Relaxed surfaces of La2Bi4O9 (C2)

Miller indices refer to the conventional cell with roughly a = 18.4 Å, b = 4.1 Å, c = 7.0 Å, beta = 97.9°. A slab's termination, or an adsorbate's site, needn't be the most stable one. Unless it was free, the lattice is the bulk crystal's, which may come from another functional.

A (100) slab (16 Bi, 8 La and 36 O atoms), relaxed in r2SCAN with the first 24 atoms held:
60
Lattice="8.0814 0 0 0 13.8406 0 0 0 24.6909" pbc="T T F"
O 2.023 5.834 10.119
O 6.064 5.834 10.119
O 2.023 12.754 10.119
O 6.064 12.754 10.119
O 0.034 2.2 10.223
O 4.075 2.2 10.223
O 0.034 9.12 10.223
O 4.075 9.12 10.223
La 0.006 4.615 10.986
La 4.046 4.615 10.986
La 0.006 11.536 10.986
La 4.046 11.536 10.986
La 2.026 1.111 11.213
La 6.067 1.111 11.213
La 2.026 8.031 11.213
La 6.067 8.031 11.213
O 2.055 3.526 11.976
O 6.095 3.526 11.976
O 2.055 10.447 11.976
O 6.095 10.447 11.976
O 0.003 6.812 12.079
O 4.043 6.812 12.079
O 0.003 13.733 12.079
O 4.043 13.733 12.079
O 0.014 0.012 7.562
O 4.055 0.012 7.564
Bi 2.074 12.889 7.992
Bi 6.114 12.89 7.992
Bi 0.024 2.05 8.096
Bi 4.064 2.051 8.096
Bi 2.036 5.899 8.058
Bi 6.077 5.899 8.058
Bi 0.004 9.206 8.144
Bi 4.045 9.205 8.143
O 0.002 5.011 8.421
O 4.043 5.012 8.421
O 2.063 8.118 8.45
O 6.104 8.119 8.45
O 3.96 11.243 8.511
O 8.001 11.244 8.511
O 2.044 1.284 8.577
O 6.084 1.285 8.577
O 0.023 4.442 13.621
O 4.064 4.442 13.622
O 1.951 8.321 13.688
O 5.99 8.323 13.689
O 0.04 11.448 13.75
O 4.08 11.448 13.75
O 2.024 0.714 13.777
O 6.064 0.714 13.777
Bi 2.044 3.676 14.103
Bi 6.084 3.675 14.103
Bi 2.026 10.36 14.055
Bi 6.067 10.361 14.055
Bi 0.015 13.668 14.14
Bi 4.056 13.668 14.14
Bi 0.05 6.677 14.206
Bi 4.092 6.678 14.206
O 2.035 5.714 14.636
O 6.076 5.715 14.634

A (100) slab with H added as an adsorbate (16 Bi, 1 H, 8 La and 36 O atoms, net moment 1 μB), relaxed in r2SCAN with the first 18 atoms held:
61
Lattice="8.0814 0 0 0 13.8406 0 0 0 24.6909" pbc="T T F"
O 0.014 0.012 7.558
O 4.055 0.012 7.561
Bi 2.074 12.889 7.988
Bi 6.114 12.89 7.988
Bi 0.024 2.05 8.092
Bi 4.064 2.051 8.092
Bi 2.036 5.899 8.054
Bi 6.077 5.899 8.054
Bi 0.004 9.206 8.14
Bi 4.045 9.205 8.14
O 0.002 5.011 8.417
O 4.043 5.012 8.417
O 2.063 8.118 8.446
O 6.104 8.119 8.446
O 3.96 11.243 8.507
O 8.001 11.244 8.507
O 2.044 1.284 8.574
O 6.084 1.285 8.573
O 2.039 5.797 10.147
O 6.056 5.792 10.141
O 2.051 12.779 10.092
O 6.043 12.773 10.092
O 0.014 2.321 10.18
O 4.052 2.339 10.214
O 0.048 9.027 10.213
O 4.078 9.069 10.222
La 0.006 4.634 10.98
La 4.043 4.632 11.044
La 0.017 11.563 10.979
La 4.051 11.556 11
La 2.008 1.163 11.168
La 6.09 1.164 11.163
La 6.094 8.06 11.199
La 2.061 8.055 11.257
O 6.141 10.443 11.926
O 1.991 10.468 11.922
O 0.001 13.813 11.969
O 1.852 3.501 12.135
O 6.207 3.506 12.137
O 4.106 6.873 12.089
O 4.054 13.81 12.07
O 0.026 6.792 12.211
O 3.996 4.599 13.548
O 4.059 11.145 13.586
O 0.008 11.569 13.635
O 1.916 0.906 13.686
O 6.18 0.962 13.683
O 2.056 8.322 13.717
O 5.897 8.308 13.701
Bi 2.055 10.417 14.02
Bi 6.018 10.416 14.014
Bi 4.047 0.322 14.139
Bi 0.004 13.768 14.082
Bi 2.167 3.491 14.213
Bi 5.869 3.463 14.204
Bi 4.321 6.704 14.165
Bi 0.076 6.969 14.305
O 6.326 5.625 14.401
O 1.49 5.466 14.606
O 8.025 3.157 14.908
H 0.019 4.001 15.382

A (100) slab with H added as an adsorbate (16 Bi, 1 H, 8 La and 36 O atoms, net moment 1 μB), relaxed in r2SCAN with the first 18 atoms held:
61
Lattice="8.0814 0 0 0 13.8406 0 0 0 24.6909" pbc="T T F"
O 0.014 0.012 7.558
O 4.055 0.012 7.561
Bi 2.074 12.889 7.988
Bi 6.114 12.89 7.988
Bi 0.024 2.05 8.092
Bi 4.064 2.051 8.092
Bi 2.036 5.899 8.054
Bi 6.077 5.899 8.054
Bi 0.004 9.206 8.14
Bi 4.045 9.205 8.14
O 0.002 5.011 8.417
O 4.043 5.012 8.417
O 2.063 8.118 8.446
O 6.104 8.119 8.446
O 3.96 11.243 8.507
O 8.001 11.244 8.507
O 2.044 1.284 8.574
O 6.084 1.285 8.573
O 6.068 5.808 10.14
O 2.028 5.851 10.144
O 2.027 12.76 10.084
O 6.067 12.761 10.093
O 0.011 2.308 10.192
O 4.062 2.308 10.191
O 0.068 9.065 10.23
O 4.04 9.062 10.231
La 0.012 4.615 11.029
La 4.052 4.616 11.025
La 0.006 11.549 10.958
La 4.058 11.55 10.956
La 2.032 1.199 11.152
La 6.073 1.161 11.167
La 6.084 8.044 11.232
La 2.043 8.058 11.279
O 6.079 10.449 11.927
O 6.071 3.477 12.037
O 2.035 3.562 12.027
O 2.041 10.56 12.039
O 0.037 13.812 11.982
O 4.025 13.81 11.982
O 0.022 6.815 12.153
O 4.057 6.819 12.156
O 6.071 0.785 13.713
O 2.029 1.069 13.663
O 4.088 4.43 13.679
O 8.054 4.424 13.673
O 6.099 8.262 13.657
O 4.222 11.556 13.699
O 7.944 11.557 13.698
O 2.012 8.555 13.78
Bi 6.082 10.356 14.035
Bi 6.08 3.579 14.149
Bi 2.033 3.707 14.144
Bi 2.039 10.91 14.11
Bi 0.074 13.794 14.051
Bi 3.99 13.788 14.051
Bi 4.156 6.625 14.255
Bi 7.991 6.641 14.251
O 2.035 5.811 14.548
H 2.041 8.195 14.671
O 6.074 5.648 14.753

A (100) slab with H added as an adsorbate (16 Bi, 1 H, 8 La and 36 O atoms, net moment 1 μB), relaxed in r2SCAN with the first 18 atoms held:
61
Lattice="8.0814 0 0 0 13.8406 0 0 0 24.6909" pbc="T T F"
O 0.014 0.012 7.558
O 4.055 0.012 7.561
Bi 2.074 12.889 7.988
Bi 6.114 12.89 7.988
Bi 0.024 2.05 8.092
Bi 4.064 2.051 8.092
Bi 2.036 5.899 8.054
Bi 6.077 5.899 8.054
Bi 0.004 9.206 8.14
Bi 4.045 9.205 8.14
O 0.002 5.011 8.417
O 4.043 5.012 8.417
O 2.063 8.118 8.446
O 6.104 8.119 8.446
O 3.96 11.243 8.507
O 8.001 11.244 8.507
O 2.044 1.284 8.574
O 6.084 1.285 8.573
O 2.025 5.808 10.146
O 6.072 5.805 10.137
O 2.061 12.773 10.095
O 6.035 12.78 10.097
O 0.009 2.315 10.197
O 4.068 2.302 10.198
O 0.035 9.041 10.211
O 4.073 9.071 10.225
La 0.021 4.623 11.032
La 4.042 4.623 11.023
La 4.048 11.547 11.012
La 0.014 11.556 10.97
La 2.028 1.168 11.156
La 6.085 1.165 11.161
La 2.043 8.054 11.226
La 6.087 8.055 11.203
O 1.982 10.455 11.915
O 6.128 10.452 11.928
O 2.04 3.492 12.038
O 0.018 13.809 11.968
O 6.066 3.556 12.06
O 4.095 6.836 12.118
O 8.073 6.834 12.143
O 4.05 13.827 12.112
O 4.045 11.074 13.603
O 0.016 11.554 13.614
O 1.889 1.006 13.721
O 6.218 0.962 13.713
O 0.112 4.522 13.722
O 3.954 4.562 13.707
O 2.091 8.264 13.675
O 6.03 8.308 13.747
Bi 2.059 10.35 14.009
Bi 6.045 10.414 14.02
Bi 6.027 3.689 14.137
Bi 0.017 13.728 14.064
Bi 4.074 0.404 14.163
Bi 2.051 3.546 14.161
Bi 8.016 6.734 14.242
Bi 4.147 6.815 14.215
O 6.078 5.78 14.583
O 2.009 5.654 15.339
H 2.026 5.63 16.3

A (100) slab (16 Bi, 8 La and 36 O atoms), relaxed in r2SCAN with the first 18 atoms held:
60
Lattice="8.0814 0 0 0 13.8406 0 0 0 24.6909" pbc="T T F"
O 0.014 0.012 7.558
O 4.055 0.012 7.561
Bi 2.074 12.889 7.988
Bi 6.114 12.89 7.988
Bi 0.024 2.05 8.092
Bi 4.064 2.051 8.092
Bi 2.036 5.899 8.054
Bi 6.077 5.899 8.054
Bi 0.004 9.206 8.14
Bi 4.045 9.205 8.14
O 0.002 5.011 8.417
O 4.043 5.012 8.417
O 2.063 8.118 8.446
O 6.104 8.119 8.446
O 3.96 11.243 8.507
O 8.001 11.244 8.507
O 2.044 1.284 8.574
O 6.084 1.285 8.573
O 2.027 5.816 10.145
O 6.069 5.815 10.147
O 2.028 12.771 10.085
O 6.068 12.772 10.085
O 0.018 2.299 10.196
O 4.059 2.302 10.195
O 0.033 9.065 10.227
O 4.075 9.064 10.228
La 0.013 11.555 10.94
La 4.053 11.553 10.939
La 0.012 4.614 11.044
La 4.053 4.616 11.044
La 2.036 1.179 11.164
La 6.074 1.176 11.165
La 2.04 8.046 11.256
La 6.083 8.045 11.257
O 2.037 10.527 11.947
O 6.084 10.528 11.947
O 0.014 13.805 11.996
O 4.052 13.796 11.995
O 2.037 3.493 12.052
O 6.072 3.495 12.051
O 0.018 6.823 12.153
O 4.056 6.829 12.157
O 2.037 0.77 13.724
O 6.072 0.773 13.718
O 0.015 4.445 13.681
O 4.054 4.455 13.687
O 1.997 8.388 13.7
O 6.073 8.391 13.704
O 0.021 11.521 13.707
O 4.059 11.504 13.706
Bi 2.029 10.436 14.03
Bi 6.076 10.438 14.03
Bi 0.015 13.736 14.065
Bi 4.056 13.726 14.065
Bi 2.033 3.683 14.17
Bi 6.079 3.683 14.168
Bi 0.027 6.71 14.262
Bi 4.066 6.694 14.264
O 2.034 5.743 14.661
O 6.076 5.744 14.655

A (100) slab (24 Bi, 12 La and 54 O atoms), relaxed in r2SCAN+rVV10 with the first 32 atoms held:
90
Lattice="4.0146 0 0 0 13.791 0 0 0 42.5904" pbc="T T F"
O 1.754 5.648 16.803
O 1.754 12.544 16.803
Bi 0.122 4.568 18.184
Bi 0.122 11.463 18.184
Bi 2.006 0.911 18.314
Bi 2.006 7.807 18.314
O 1.821 3.2 18.633
O 1.821 10.095 18.633
O 0.036 6.813 18.708
O 0.036 13.709 18.708
O 4.01 4.535 20.319
O 4.01 11.43 20.319
O 2.032 0.918 20.416
O 2.032 7.813 20.416
La 2.009 3.317 21.181
La 2.009 10.213 21.181
La 0.001 6.731 21.409
La 0.001 13.627 21.409
O 0.024 2.235 22.175
O 0.024 9.131 22.175
O 2.002 5.514 22.272
O 2.002 12.41 22.272
O 2.043 3.235 23.883
O 2.043 10.131 23.883
O 3.829 6.849 23.958
O 3.829 13.744 23.958
Bi 4.013 2.242 24.276
Bi 4.013 9.137 24.276
Bi 2.129 5.481 24.406
Bi 2.129 12.376 24.406
O 3.761 4.401 25.787
O 3.761 11.296 25.787
O 0.015 13.765 8.772
Bi 0.011 2.038 9.247
Bi 2.006 12.791 9.154
Bi 2.007 5.804 9.341
Bi 0.005 9.078 9.377
O 2.02 1.269 9.743
O 0.005 4.916 9.703
O 1.993 8.01 9.72
O 0.055 11.123 9.701
O 2.026 12.673 11.259
O 0.012 2.242 11.364
O 2.013 5.751 11.408
O 4.006 8.98 11.459
La 0.007 4.548 12.25
La 0.015 11.462 12.158
La 2.013 1.106 12.348
La 1.995 7.976 12.484
O 2.03 3.463 13.213
O 2.035 10.385 13.175
O 0.001 13.678 13.232
O 3.998 6.748 13.335
O 1.843 1.183 14.947
O 0.031 4.457 14.931
O 0.044 11.401 14.871
O 1.794 8.117 15.005
Bi 2.006 3.457 15.31
Bi 2.008 10.415 15.286
Bi 0.121 13.637 15.375
Bi 0.116 6.719 15.461
Bi 2.124 10.225 27.129
Bi 2.128 3.307 27.215
Bi 0.001 6.529 27.305
Bi 4.013 13.487 27.28
O 3.851 1.97 27.644
O 3.802 8.827 27.586
O 2.051 5.543 27.72
O 2.039 12.487 27.659
O 1.99 10.196 29.255
O 2.008 3.266 29.358
O 0.027 6.559 29.415
O 0.022 13.481 29.377
La 4.002 8.968 30.107
La 0.006 2.047 30.242
La 2.014 12.396 30.341
La 2.022 5.482 30.432
O 1.999 7.964 31.131
O 2.02 0.911 31.226
O 0.006 11.193 31.182
O 0.018 4.271 31.332
O 0.013 1.884 32.847
O 2.062 5.821 32.889
O 4 8.934 32.871
O 2.012 12.028 32.888
Bi 2.012 7.866 33.213
Bi 4.014 11.14 33.249
Bi 2.019 1.115 33.343
Bi 4.013 4.153 33.437
O 2.022 3.179 33.819
